Relaxed surfaces of Cu2SbTe2 (Pnma)

Miller indices refer to the conventional cell with roughly a = 20.9 Å, b = 4.3 Å, c = 6.0 Å. A slab's termination, or an adsorbate's site, needn't be the most stable one. Unless it was free, the lattice is the bulk crystal's, which may come from another functional.

A (001) slab (16 Cu, 8 Sb and 16 Te atoms), relaxed in RPBE:
40
Lattice="4.3271 0 0 0 21.5004 0 0 0 25.5077" pbc="T T F"
Sb 1.082 20.619 7.203
Te 1.082 12.203 7.41
Te 1.082 17.793 7.47
Cu 1.082 9.801 8.272
Cu 3.245 13.114 8.506
Te 3.245 4.169 8.611
Cu 3.245 17.23 8.833
Te 3.245 8.454 8.894
Sb 3.245 21.44 9.052
Cu 1.082 5.06 9.653
Sb 3.245 11.026 10.194
Te 3.245 15.04 10.228
Cu 3.245 2.271 10.398
Cu 3.245 6.181 10.483
Te 3.245 19.106 10.671
Cu 1.082 14.959 11.742
Te 1.082 2.241 11.934
Te 1.082 6.234 12.02
Cu 1.082 19.117 12.014
Sb 1.082 10.538 12.139
Sb 1.082 21.288 13.369
Cu 1.082 8.366 13.494
Te 1.082 16.984 13.488
Te 1.082 12.991 13.573
Cu 1.082 4.208 13.766
Te 3.245 8.356 14.837
Cu 3.245 16.932 15.025
Cu 3.245 13.021 15.11
Sb 3.245 0.276 15.314
Te 3.245 4.29 15.279
Cu 1.082 15.81 15.855
Sb 3.245 10.69 16.456
Te 3.245 19.204 16.614
Cu 3.245 6.48 16.675
Te 3.245 14.919 16.897
Cu 3.245 2.364 17.001
Cu 1.082 20.551 17.236
Te 1.082 7.043 18.038
Te 1.082 1.453 18.098
Sb 1.082 9.869 18.305

A (001) slab with F added as an adsorbate (32 Cu, 1 F, 16 Sb and 32 Te atoms), relaxed in RPBE with the first 40 atoms held:
81
Lattice="8.6541 0 0 0 21.5004 0 0 0 25.5077" pbc="T T F"
Sb 1.082 20.619 5.953
Sb 5.409 20.619 5.953
Te 1.082 12.203 6.16
Te 5.409 12.203 6.16
Te 1.082 17.793 6.22
Te 5.409 17.793 6.22
Cu 1.082 9.801 7.022
Cu 5.409 9.801 7.022
Cu 3.245 13.114 7.256
Cu 7.572 13.114 7.256
Te 3.245 4.169 7.361
Te 7.572 4.169 7.361
Te 3.245 8.454 7.644
Te 7.572 8.454 7.644
Cu 3.245 17.23 7.583
Cu 7.572 17.23 7.583
Sb 3.245 21.44 7.802
Sb 7.572 21.44 7.802
Cu 1.082 5.06 8.403
Cu 5.409 5.06 8.403
Sb 3.245 11.026 8.944
Sb 7.572 11.026 8.944
Te 3.245 15.04 8.978
Te 7.572 15.04 8.978
Cu 3.245 2.271 9.148
Cu 7.572 2.271 9.148
Cu 3.245 6.181 9.233
Cu 7.572 6.181 9.233
Te 3.245 19.106 9.421
Te 7.572 19.106 9.421
Cu 1.082 14.959 10.492
Cu 5.409 14.959 10.492
Te 1.082 2.241 10.684
Te 5.409 2.241 10.684
Te 1.082 6.234 10.77
Te 5.409 6.234 10.77
Cu 1.082 19.117 10.764
Cu 5.409 19.117 10.764
Sb 1.082 10.538 10.889
Sb 5.409 10.538 10.889
Sb 1.082 21.287 12.116
Sb 5.409 21.287 12.114
Cu 5.409 8.358 12.229
Te 1.082 16.974 12.223
Te 5.409 16.971 12.225
Cu 1.082 8.369 12.26
Te 1.082 12.992 12.322
Te 5.409 12.985 12.329
Cu 1.082 4.219 12.5
Cu 5.409 4.223 12.496
Te 3.262 8.346 13.618
Te 7.556 8.346 13.618
Cu 3.246 13.089 13.839
Cu 7.572 13.089 13.839
Cu 3.247 16.934 13.774
Cu 7.571 16.934 13.774
Te 3.248 4.277 13.988
Te 7.569 4.277 13.988
Sb 3.246 0.277 14.059
Sb 7.572 0.277 14.059
Cu 1.082 15.803 14.59
Cu 5.409 15.794 14.593
Sb 3.443 10.732 15.172
Sb 7.375 10.732 15.172
Te 3.246 19.199 15.353
Te 7.572 19.199 15.353
Cu 3.241 6.425 15.452
Cu 7.577 6.425 15.452
Cu 3.247 2.359 15.733
Cu 7.57 2.359 15.733
Te 3.243 14.932 15.666
Te 7.574 14.932 15.666
Cu 1.082 20.546 15.974
Cu 5.409 20.545 15.976
Sb 1.082 9.579 16.603
Te 1.082 1.45 16.833
Te 5.409 1.448 16.837
Te 5.409 6.96 16.832
Te 1.082 6.758 16.887
Sb 5.409 9.766 17.148
F 1.082 10.348 18.421

A (001) slab with F added as an adsorbate (32 Cu, 1 F, 16 Sb and 32 Te atoms), relaxed in RPBE with the first 40 atoms held:
81
Lattice="8.6541 0 0 0 21.5004 0 0 0 25.5077" pbc="T T F"
Sb 1.082 20.619 5.953
Sb 5.409 20.619 5.953
Te 1.082 12.203 6.16
Te 5.409 12.203 6.16
Te 1.082 17.793 6.22
Te 5.409 17.793 6.22
Cu 1.082 9.801 7.022
Cu 5.409 9.801 7.022
Cu 3.245 13.114 7.256
Cu 7.572 13.114 7.256
Te 3.245 4.169 7.361
Te 7.572 4.169 7.361
Te 3.245 8.454 7.644
Te 7.572 8.454 7.644
Cu 3.245 17.23 7.583
Cu 7.572 17.23 7.583
Sb 3.245 21.44 7.802
Sb 7.572 21.44 7.802
Cu 1.082 5.06 8.403
Cu 5.409 5.06 8.403
Sb 3.245 11.026 8.944
Sb 7.572 11.026 8.944
Te 3.245 15.04 8.978
Te 7.572 15.04 8.978
Cu 3.245 2.271 9.148
Cu 7.572 2.271 9.148
Cu 3.245 6.181 9.233
Cu 7.572 6.181 9.233
Te 3.245 19.106 9.421
Te 7.572 19.106 9.421
Cu 1.082 14.959 10.492
Cu 5.409 14.959 10.492
Te 1.082 2.241 10.684
Te 5.409 2.241 10.684
Te 1.082 6.234 10.77
Te 5.409 6.234 10.77
Cu 1.082 19.117 10.764
Cu 5.409 19.117 10.764
Sb 1.082 10.538 10.889
Sb 5.409 10.538 10.889
Sb 1.083 21.289 12.119
Sb 5.409 21.289 12.119
Te 1.08 16.976 12.209
Te 5.408 16.976 12.209
Cu 1.119 8.37 12.263
Cu 5.37 8.37 12.264
Te 1.089 12.982 12.344
Te 5.403 12.982 12.344
Cu 1.088 4.217 12.483
Cu 5.404 4.217 12.483
Te 7.572 8.331 13.563
Te 3.244 8.519 13.613
Cu 3.244 16.965 13.762
Cu 7.571 16.963 13.752
Cu 3.247 13.031 13.897
Cu 7.572 12.984 13.876
Te 3.246 4.309 13.968
Te 7.573 4.266 13.968
Sb 3.246 0.311 14.051
Sb 7.573 0.296 14.057
Cu 1.072 15.83 14.577
Cu 5.415 15.828 14.576
Sb 7.574 10.639 15.234
Cu 3.248 6.549 15.307
Te 3.245 19.228 15.345
Cu 7.575 6.441 15.384
Te 7.572 19.215 15.355
Te 7.571 14.923 15.612
Te 3.243 14.983 15.621
Cu 3.245 2.399 15.722
Cu 7.573 2.377 15.74
Sb 3.247 10.965 15.691
Cu 1.079 20.577 15.956
Cu 5.41 20.578 15.956
Te 1.088 6.975 16.724
Te 5.407 6.976 16.725
Te 1.087 1.477 16.828
Te 5.403 1.478 16.828
Sb 0.988 9.777 17.163
Sb 5.506 9.778 17.162
F 3.255 12.155 17.365

A (001) slab (32 Cu, 16 Sb and 32 Te atoms), relaxed in RPBE with the first 40 atoms held:
80
Lattice="8.6541 0 0 0 21.5004 0 0 0 25.5077" pbc="T T F"
Sb 1.082 20.619 5.953
Sb 5.409 20.619 5.953
Te 1.082 12.203 6.16
Te 5.409 12.203 6.16
Te 1.082 17.793 6.22
Te 5.409 17.793 6.22
Cu 1.082 9.801 7.022
Cu 5.409 9.801 7.022
Cu 3.245 13.114 7.256
Cu 7.572 13.114 7.256
Te 3.245 4.169 7.361
Te 7.572 4.169 7.361
Te 3.245 8.454 7.644
Te 7.572 8.454 7.644
Cu 3.245 17.23 7.583
Cu 7.572 17.23 7.583
Sb 3.245 21.44 7.802
Sb 7.572 21.44 7.802
Cu 1.082 5.06 8.403
Cu 5.409 5.06 8.403
Sb 3.245 11.026 8.944
Sb 7.572 11.026 8.944
Te 3.245 15.04 8.978
Te 7.572 15.04 8.978
Cu 3.245 2.271 9.148
Cu 7.572 2.271 9.148
Cu 3.245 6.181 9.233
Cu 7.572 6.181 9.233
Te 3.245 19.106 9.421
Te 7.572 19.106 9.421
Cu 1.082 14.959 10.492
Cu 5.409 14.959 10.492
Te 1.082 2.241 10.684
Te 5.409 2.241 10.684
Te 1.082 6.234 10.77
Te 5.409 6.234 10.77
Cu 1.082 19.117 10.764
Cu 5.409 19.117 10.764
Sb 1.082 10.538 10.889
Sb 5.409 10.538 10.889
Sb 1.082 21.288 12.118
Sb 5.409 21.288 12.116
Cu 1.082 8.368 12.244
Cu 5.409 8.367 12.241
Te 1.082 16.973 12.222
Te 5.409 16.973 12.222
Te 1.082 12.992 12.32
Te 5.409 12.992 12.32
Cu 1.082 4.222 12.502
Cu 5.409 4.223 12.503
Te 3.246 8.35 13.583
Te 7.572 8.35 13.583
Cu 3.245 16.945 13.77
Cu 7.573 16.945 13.77
Cu 3.246 13.019 13.856
Cu 7.572 13.019 13.856
Te 3.245 4.291 14.003
Te 7.573 4.291 14.003
Sb 3.246 0.282 14.062
Sb 7.572 0.282 14.062
Cu 1.082 15.808 14.59
Cu 5.409 15.808 14.591
Sb 3.245 10.686 15.204
Sb 7.573 10.686 15.204
Cu 3.252 6.473 15.418
Cu 7.566 6.473 15.418
Te 3.246 19.202 15.357
Te 7.572 19.202 15.357
Te 3.245 14.918 15.634
Te 7.572 14.918 15.634
Cu 3.246 2.369 15.739
Cu 7.572 2.369 15.739
Cu 1.082 20.548 15.976
Cu 5.409 20.55 15.976
Te 1.082 1.452 16.833
Te 5.409 1.453 16.837
Te 1.082 7.036 16.777
Te 5.409 7.04 16.794
Sb 1.082 9.864 17.054
Sb 5.409 9.871 17.054
